Relaxed surfaces of MnI2 (P-3m1)

Miller indices refer to the conventional cell with roughly a = 4.2 Å, c = 6.8 Å. A slab's termination, or an adsorbate's site, needn't be the most stable one. Unless it was free, the lattice is the bulk crystal's, which may come from another functional.

A (0001) slab (16 I and 8 Mn atoms), relaxed in r2SCAN+rVV10:
24
Lattice="7.1214 0 0 0 8.2403 0 0 0 24.4216" pbc="T T F"
I 2.376 0.002 7.14
I 5.936 2.058 7.14
I 2.376 4.123 7.14
I 5.936 6.178 7.14
Mn 3.566 2.068 8.797
Mn 0.005 4.112 8.797
Mn 3.566 6.188 8.797
Mn 0.005 8.232 8.797
I 4.755 0.002 10.455
I 1.195 2.058 10.455
I 4.755 4.123 10.455
I 1.195 6.178 10.455
I 2.381 0.002 13.967
I 5.941 2.058 13.967
I 2.381 4.123 13.967
I 5.941 6.178 13.967
Mn 3.57 2.068 15.624
Mn 0.01 4.112 15.624
Mn 3.57 6.188 15.624
Mn 0.01 8.232 15.624
I 4.76 0.002 17.282
I 1.2 2.058 17.282
I 4.76 4.123 17.282
I 1.2 6.178 17.282

A (01-13) slab (48 I and 24 Mn atoms), relaxed in r2SCAN+rVV10:
72
Lattice="8.2403 0 0 0 25.3629 0 0 0 27.2936" pbc="T T F"
I 2.071 23.793 7.182
I 6.191 23.793 7.182
Mn 0.009 0.256 8.267
Mn 4.129 0.256 8.267
I 2.064 2.108 8.431
I 6.184 2.108 8.431
I 4.112 20.649 8.948
I 8.232 20.649 8.948
I 2.073 7.741 9.223
I 6.194 7.741 9.223
Mn 2.042 22.503 9.765
Mn 6.162 22.503 9.765
Mn 0.011 9.618 10.199
Mn 4.131 9.618 10.199
I 2.066 11.484 10.245
I 6.186 11.484 10.245
I 4.117 24.349 10.729
I 8.238 24.349 10.729
I 2.06 17.543 10.781
I 6.18 17.543 10.781
I 4.115 4.738 11.152
I 8.235 4.738 11.152
Mn 0.005 19.413 11.585
Mn 4.125 19.413 11.585
Mn 2.043 6.61 11.889
Mn 6.163 6.61 11.889
I 2.061 21.289 12.395
I 6.181 21.289 12.395
I -0.001 8.5 12.739
I 4.12 8.5 12.739
I 4.114 14.504 12.692
I 8.234 14.504 12.692
I 2.065 1.773 13.059
I 6.185 1.773 13.059
Mn 2.048 16.382 13.45
Mn 6.169 16.382 13.45
Mn 0.012 3.658 13.844
Mn 4.132 3.658 13.844
I 4.115 18.267 14.235
I 8.235 18.267 14.235
I 2.066 5.536 14.602
I 6.187 5.536 14.602
I 2.061 11.541 14.554
I 6.181 11.541 14.554
I -0.001 24.115 14.898
I 4.119 24.115 14.898
Mn 0.017 13.431 15.405
Mn 4.137 13.431 15.405
Mn 2.055 0.628 15.708
Mn 6.176 0.628 15.708
I 2.065 15.302 16.141
I 6.185 15.302 16.141
I 0 2.497 16.512
I 4.12 2.497 16.512
I 2.063 21.054 16.565
I 6.183 21.054 16.565
I 4.115 8.556 17.048
I 8.235 8.556 17.048
Mn 2.049 10.422 17.095
Mn 6.169 10.422 17.095
Mn 0.018 22.9 17.529
Mn 4.138 22.9 17.529
I 4.107 12.3 18.071
I 8.227 12.3 18.071
I 2.068 24.754 18.346
I 6.188 24.754 18.346
I 4.117 17.932 18.862
I 8.237 17.932 18.862
Mn 2.051 19.785 19.027
Mn 6.171 19.785 19.027
I 4.109 21.61 20.111
I 8.229 21.61 20.111

A (10-13) slab (48 I and 24 Mn atoms), relaxed in r2SCAN+rVV10:
72
Lattice="8.2403 0 0 0 25.3464 0 0 0 29.8632" pbc="T T F"
I 2.069 1.488 7.569
I 6.189 1.488 7.569
I 4.117 5.139 9.004
I 8.238 5.139 9.004
Mn 0.013 2.357 9.202
Mn 4.133 2.357 9.202
I 2.075 17.474 9.338
I 6.195 17.474 9.338
I 2.062 8.157 10.887
I 6.183 8.157 10.887
Mn 0.018 18.232 11.025
Mn 4.139 18.232 11.025
I 0 21.016 10.983
I 4.12 21.016 10.983
Mn 2.042 5.252 11.081
Mn 6.162 5.252 11.081
I 2.069 2.384 11.321
I 6.19 2.384 11.321
I 4.117 11.212 12.795
I 8.237 11.212 12.795
Mn 0.006 8.318 12.92
Mn 4.126 8.318 12.92
I 2.064 23.905 12.981
I 6.185 23.905 12.981
I 4.113 5.429 13.102
I 8.233 5.429 13.102
I 2.071 18.137 13.146
I 6.191 18.137 13.146
Mn 2.044 21.007 13.065
Mn 6.164 21.007 13.065
Mn 2.053 11.317 14.837
Mn 6.173 11.317 14.837
I 2.066 14.208 14.759
I 6.186 14.208 14.759
I 0 1.543 14.909
I 4.12 1.543 14.909
I 2.06 8.435 14.955
I 6.181 8.435 14.955
Mn 0.007 24.008 15.026
Mn 4.128 24.008 15.026
I 4.114 21.117 15.104
I 8.234 21.117 15.104
I 4.11 17.187 16.717
I 8.23 17.187 16.717
I 2.067 4.55 16.761
I 6.187 4.55 16.761
Mn 0.017 14.318 16.798
Mn 4.137 14.318 16.798
Mn 2.054 1.66 16.943
Mn 6.174 1.66 16.943
I 4.116 11.42 16.882
I 8.236 11.42 16.882
I 2.064 24.112 17.068
I 6.184 24.112 17.068
I 4.111 7.594 18.542
I 8.231 7.594 18.542
Mn 0.018 4.726 18.782
Mn 4.139 4.726 18.782
Mn 2.042 17.093 18.839
Mn 6.162 17.093 18.839
I 2.06 14.309 18.88
I 6.18 14.309 18.88
I 4.118 1.822 18.976
I 8.238 1.822 18.976
I 4.105 17.85 20.525
I 8.226 17.85 20.525
Mn 2.047 7.622 20.661
Mn 6.167 7.622 20.661
I 2.063 4.839 20.859
I 6.183 4.839 20.859
I 4.111 8.49 22.294
I 8.231 8.49 22.294

A (01-12) slab (24 I and 12 Mn atoms), relaxed in r2SCAN+rVV10:
36
Lattice="8.2403 0 0 4.1202 9.8687 0 0 0 27.3434" pbc="T T F"
I 6.193 7.969 7.142
I 10.313 7.969 7.142
I 2.072 1.967 7.565
I 6.192 1.967 7.565
Mn 4.136 0.116 7.799
Mn 8.256 0.116 7.799
I 4.114 5.298 9.572
I 8.234 5.298 9.572
Mn 6.162 7.281 9.949
Mn 10.282 7.281 9.949
I 4.12 9.299 10.481
I 8.241 9.299 10.481
I 2.063 2.719 12.058
I 6.183 2.719 12.058
Mn 4.129 4.712 12.426
Mn 8.249 4.712 12.426
I 6.184 6.711 12.799
I 10.305 6.711 12.799
I 4.116 0.171 14.545
I 8.236 0.171 14.545
Mn 2.052 2.17 14.918
Mn 6.172 2.17 14.918
I 4.117 4.163 15.285
I 8.237 4.163 15.285
I 6.18 7.451 16.863
I 10.3 7.451 16.863
Mn 4.139 9.469 17.394
Mn 8.259 9.469 17.394
I 2.067 1.584 17.771
I 6.187 1.584 17.771
Mn 6.164 6.766 19.545
Mn 10.284 6.766 19.545
I 4.108 4.915 19.779
I 8.228 4.915 19.779
I 4.108 8.782 20.201
I 8.228 8.782 20.201
